Relaxed point defects in InSeS (P21/c)

Each is one defect in a periodic cell, named by the atoms that it adds and removes. Nearby atoms may have rearranged, and its site needn't be the most stable one. Unless it was free, the lattice is the bulk crystal's, which may come from another functional.

One interstitial Mg atom (In16MgS16Se16, charge +2), loosely relaxed in r2SCAN+rVV10:
49
Lattice="0.2276 -8.5761 -6.6866 -0.2276 -8.5761 6.6866 -10.5756 0 -6.7206" pbc="T T T"
In -10.143 -8.08 -11.66
S -9.536 -7.211 -9.403
In -10.221 -13.515 -8.499
In -5.319 -9.272 -8.395
In -10.262 -4.976 -8.388
S -6.124 -11.509 -7.32
Se -7.083 -7.795 -6.961
Se -1.638 -7.93 -6.846
Se -3.367 -9.523 -6.491
Se -8.73 -9.421 -6.376
S -4.296 -5.638 -6.198
S -10.124 -14.324 -6.089
S -9.574 -5.65 -6.101
In -5.326 -12.182 -5.067
In -5.099 -8.004 -5.07
In -10.5 -7.808 -5.054
In -5.418 -3.538 -5.026
S -6.222 -1.313 -4.015
S -6.171 -10.002 -3.934
S -0.741 -10.022 -3.845
Se -7.192 -13.699 -3.746
Se -7.153 -5.103 -3.661
Se -1.744 -13.73 -3.579
Se -1.763 -4.965 -3.627
Se -8.743 -3.403 -3.157
Se -8.722 -12.024 -3.075
Se -3.361 -12.031 -3.134
Se -3.448 -3.378 -3.121
S -9.715 -7.195 -2.753
S -4.372 -7.192 -2.835
S -4.428 -15.765 -2.746
In -5.236 -13.487 -1.838
In -5.196 -4.955 -1.758
In -5.465 -9.206 -1.667
In -0.096 -9.233 -1.577
S -6.317 -11.489 -0.649
S -0.856 -2.947 -0.613
S -1.007 -11.638 -0.483
Se -7.277 -7.684 -0.275
Se -1.886 -7.732 -0.286
Se -8.84 -9.419 0.209
Se -3.514 -9.377 0.249
Mg -2.084 -13.884 0.425
S -4.433 -5.636 0.519
In -5.284 -7.84 1.617
In -0.189 -3.656 1.69
In -0.063 -11.932 1.827
S -1.078 -9.822 2.777
In -0.223 -9.258 5.046

One interstitial Mg atom (In16MgS16Se16), relaxed in r2SCAN+rVV10:
49
Lattice="0.2276 -8.5761 -6.6866 -0.2276 -8.5761 6.6866 -10.5756 0 -6.7206" pbc="T T T"
In -10.348 -7.58 -11.712
S -9.28 -7.39 -9.422
In -10.388 -13.627 -8.461
In -10.329 -5.177 -8.534
In -5.155 -9.512 -8.445
S -6.269 -11.579 -7.226
Se -1.639 -7.791 -7.105
Se -6.967 -7.818 -7.031
Se -8.643 -9.383 -6.36
S -9.211 -14.218 -6.328
Se -3.29 -9.295 -6.318
S -9.743 -5.678 -6.161
S -4.135 -5.335 -5.944
In -10.518 -7.92 -5.12
In -5.07 -7.733 -5.092
In -10.213 -12.341 -5.047
In -5.369 -12.257 -4.991
In -5.782 -3.214 -4.842
S -6.064 -9.955 -4.042
S -0.755 -9.905 -3.991
Se -1.32 -5.409 -3.953
S -6.739 -1.02 -3.921
Se -7.288 -5.076 -3.67
Se -1.793 -13.711 -3.631
Se -7.017 -13.773 -3.449
Se -8.962 -3.464 -3.172
Se -3.366 -12.031 -3.085
Se -3.828 -2.995 -3.018
Se -8.629 -12.11 -2.941
S -9.919 -7.322 -2.809
S -4.474 -7.119 -2.753
S -4.403 -15.834 -2.729
In -5.577 -9.276 -1.736
In -0.018 -9.329 -1.677
In -5.269 -4.891 -1.737
In -5.037 -13.532 -1.596
S -1.041 -3.092 -0.743
S -6.315 -11.475 -0.591
S -0.921 -11.619 -0.466
Se -7.359 -7.821 -0.449
Se -1.892 -7.861 -0.283
Se -3.637 -9.428 0.236
Se -9.054 -9.34 0.24
S -4.495 -5.693 0.557
Mg -2.667 -11.899 1.457
In -0.327 -3.599 1.587
In -5.517 -7.813 1.654
S -0.862 -10.183 2.62
In -0.383 -9.442 5.026

One interstitial Mg atom (In16MgS16Se16, charge +1, atomic moments summing to 0.6 μB), loosely relaxed in r2SCAN+rVV10:
49
Lattice="0.2276 -8.5761 -6.6866 -0.2276 -8.5761 6.6866 -10.5756 0 -6.7206" pbc="T T T"
In -10.182 -8.031 -11.693
S -9.622 -7.175 -9.398
In -10.174 -13.58 -8.46
In -5.254 -9.307 -8.374
In -10.217 -4.903 -8.389
S -6.129 -11.519 -7.324
Se -7.066 -7.804 -6.975
Se -1.571 -7.964 -6.944
Se -3.316 -9.485 -6.422
Se -8.74 -9.407 -6.381
S -4.298 -5.63 -6.205
S -9.566 -5.637 -6.09
S -10.094 -14.269 -6.04
In -5.362 -12.243 -5.057
In -5.076 -7.97 -5.07
In -10.538 -7.783 -5.057
In -5.446 -3.508 -5.075
S -6.108 -10.015 -3.956
S -6.207 -1.283 -4.01
S -0.733 -10.015 -3.866
Se -7.075 -13.852 -3.813
Se -7.143 -5.091 -3.68
Se -1.777 -4.923 -3.648
Se -1.712 -13.751 -3.532
Se -3.491 -3.361 -3.165
Se -3.364 -12.077 -3.106
Se -8.747 -3.425 -3.133
Se -8.889 -11.777 -3.019
S -4.396 -7.189 -2.814
S -4.274 -15.845 -2.711
S -9.688 -7.263 -2.745
In -5.262 -13.592 -1.886
In -10.619 -9.513 -1.761
In -5.186 -4.943 -1.763
In -5.45 -9.265 -1.654
In -0.126 -9.255 -1.58
S -6.355 -11.537 -0.703
S -0.976 -2.995 -0.576
S -0.979 -11.628 -0.495
Se -7.278 -7.719 -0.323
Se -1.913 -7.739 -0.331
Se -8.82 -9.408 0.303
Se -3.563 -9.319 0.307
Mg -2.061 -13.94 0.427
S -4.335 -5.598 0.496
In -5.358 -7.692 1.663
In -0.21 -3.666 1.711
In -0.15 -11.796 1.868
S -1.261 -9.708 2.767
